Relaxed structures: Pd(111) on TiO2(110) (rutile structure)

The metal film is strained to fit the substrate, and the learned potential PET-MAD placed it. DFT then relaxed the substrate's upper half and the film's two nearest planes, with the rest of the film rigid.

The strained film alone (48 Pd atoms), relaxed in r2SCAN+rVV10:
48
Lattice="-6.4818 2.9518 0 -6.4818 -8.8555 0 0 0 28.6426" pbc="T T F"
Pd -5.64 -6.357 16.328
Pd -8.34 -6.115 16.32
Pd -11.047 -5.867 16.315
Pd -4.014 -4.142 16.317
Pd -6.719 -3.893 16.327
Pd -9.422 -3.657 16.322
Pd -2.41 -1.919 16.321
Pd -5.103 -1.679 16.315
Pd -7.808 -1.429 16.314
Pd -0.783 0.289 16.316
Pd -3.488 0.544 16.321
Pd -6.192 0.782 16.32
Pd -5.875 -7.914 18.604
Pd -8.576 -7.674 18.597
Pd -4.255 -5.704 18.596
Pd -6.956 -5.453 18.61
Pd -9.659 -5.217 18.598
Pd -2.638 -3.489 18.602
Pd -5.336 -3.241 18.596
Pd -8.039 -2.995 18.597
Pd -1.015 -1.275 18.598
Pd -3.718 -1.029 18.6
Pd -6.417 -0.781 18.597
Pd -4.798 1.43 18.598
Pd -7.182 -7.013 20.864
Pd -9.882 -6.767 20.864
Pd -5.561 -4.799 20.864
Pd -8.262 -4.553 20.864
Pd -10.963 -4.307 20.864
Pd -3.941 -2.585 20.864
Pd -6.641 -2.339 20.864
Pd -9.342 -2.093 20.864
Pd -2.32 -0.371 20.864
Pd -5.021 -0.125 20.864
Pd -7.722 0.121 20.864
Pd -6.101 2.334 20.864
Pd -5.741 -6.357 23.111
Pd -8.442 -6.111 23.111
Pd -11.143 -5.865 23.111
Pd -4.121 -4.143 23.111
Pd -6.821 -3.897 23.111
Pd -9.522 -3.651 23.111
Pd -2.5 -1.929 23.111
Pd -5.201 -1.683 23.111
Pd -7.902 -1.437 23.111
Pd -0.88 0.285 23.111
Pd -3.581 0.531 23.111
Pd -6.281 0.777 23.111

The substrate's slab alone (48 O and 24 Ti atoms), relaxed in r2SCAN+rVV10:
72
Lattice="-6.4818 2.9518 0 -6.4818 -8.8555 0 0 0 28.6426" pbc="T T F"
O -9.721 -5.894 5.5
O -9.721 -2.942 5.5
O -3.239 -2.942 5.5
O -3.239 0.01 5.5
Ti -9.721 -7.364 6.58
O -7.681 -7.371 6.554
O -11.76 -4.42 6.556
Ti -9.721 -4.412 6.58
O -7.681 -4.42 6.554
O -5.279 -4.42 6.556
Ti -3.239 -4.412 6.58
O -7.681 -1.468 6.554
O -5.279 -1.468 6.556
Ti -3.239 -1.46 6.58
O -1.199 -1.468 6.554
O -5.279 1.484 6.556
Ti -6.48 -8.854 6.844
Ti -6.48 -5.902 6.844
Ti -6.48 -2.95 6.844
Ti -6.48 0.002 6.844
O -9.721 -5.902 8.021
O -9.721 -2.95 8.021
O -3.239 -2.95 8.021
O -3.239 0.001 8.021
O -6.481 -8.854 8.69
O -6.481 -5.902 8.69
O -6.481 -2.95 8.69
O -6.481 0.002 8.69
O -8.454 -7.38 9.963
Ti -6.482 -7.38 9.963
Ti -9.723 -5.904 9.963
O -10.991 -4.428 9.963
O -8.454 -4.428 9.963
Ti -6.482 -4.428 9.963
O -4.509 -4.428 9.963
Ti -9.723 -2.952 9.963
Ti -3.241 -2.952 9.963
O -8.454 -1.476 9.963
Ti -6.482 -1.476 9.963
O -4.509 -1.476 9.963
O -1.972 -1.476 9.963
Ti -3.241 0 9.963
Ti -6.482 1.476 9.963
O -4.509 1.476 9.963
O -6.482 -8.854 11.236
O -6.482 -5.902 11.236
O -6.482 -2.95 11.236
O -6.482 0.001 11.236
O -9.722 -5.909 11.905
O -9.722 -2.957 11.905
O -3.24 -2.957 11.905
O -3.24 -0.005 11.905
Ti -6.481 -8.852 13.083
Ti -6.481 -5.9 13.083
Ti -6.481 -2.948 13.083
Ti -6.481 0.004 13.083
Ti -9.722 -7.361 13.347
Ti -9.722 -4.409 13.347
Ti -3.24 -4.409 13.347
Ti -3.24 -1.457 13.347
O -7.682 -7.376 13.371
O -11.761 -4.425 13.37
O -7.682 -4.425 13.371
O -5.279 -4.425 13.37
O -7.682 -1.473 13.371
O -5.279 -1.473 13.37
O -1.2 -1.473 13.371
O -5.279 1.479 13.37
O -9.722 -5.897 14.428
O -9.722 -2.945 14.428
O -3.24 -2.945 14.428
O -3.24 0.007 14.428

The strained film alone (48 Pd atoms), relaxed in r2SCAN+rVV10:
48
Lattice="-6.4818 2.9518 0 -6.4818 -8.8555 0 0 0 28.6426" pbc="T T F"
Pd -5.47 -6.517 16.613
Pd -8.171 -6.271 16.613
Pd -10.872 -6.025 16.613
Pd -3.85 -4.303 16.613
Pd -6.55 -4.057 16.613
Pd -9.251 -3.811 16.613
Pd -2.229 -2.089 16.613
Pd -4.93 -1.843 16.613
Pd -7.631 -1.597 16.613
Pd -0.609 0.125 16.613
Pd -3.309 0.371 16.613
Pd -6.01 0.617 16.613
Pd -8.369 -7.827 18.916
Pd -6.748 -5.613 18.916
Pd -9.449 -5.367 18.916
Pd -12.15 -5.121 18.916
Pd -5.128 -3.399 18.916
Pd -7.829 -3.153 18.916
Pd -10.529 -2.907 18.916
Pd -3.507 -1.185 18.916
Pd -6.208 -0.939 18.916
Pd -8.909 -0.693 18.916
Pd -4.588 1.275 18.916
Pd -7.288 1.521 18.916
Pd -6.944 -7.167 21.189
Pd -9.645 -6.921 21.189
Pd -5.324 -4.953 21.189
Pd -8.024 -4.707 21.189
Pd -10.725 -4.461 21.189
Pd -3.703 -2.739 21.189
Pd -6.404 -2.493 21.189
Pd -9.105 -2.247 21.189
Pd -2.083 -0.525 21.189
Pd -4.783 -0.279 21.189
Pd -7.484 -0.033 21.189
Pd -5.864 2.181 21.189
Pd -5.504 -6.511 23.436
Pd -8.204 -6.265 23.436
Pd -10.905 -6.019 23.436
Pd -3.883 -4.297 23.436
Pd -6.584 -4.051 23.436
Pd -9.285 -3.805 23.436
Pd -2.263 -2.083 23.436
Pd -4.963 -1.837 23.436
Pd -7.664 -1.591 23.436
Pd -0.642 0.131 23.436
Pd -3.343 0.377 23.436
Pd -6.044 0.623 23.436
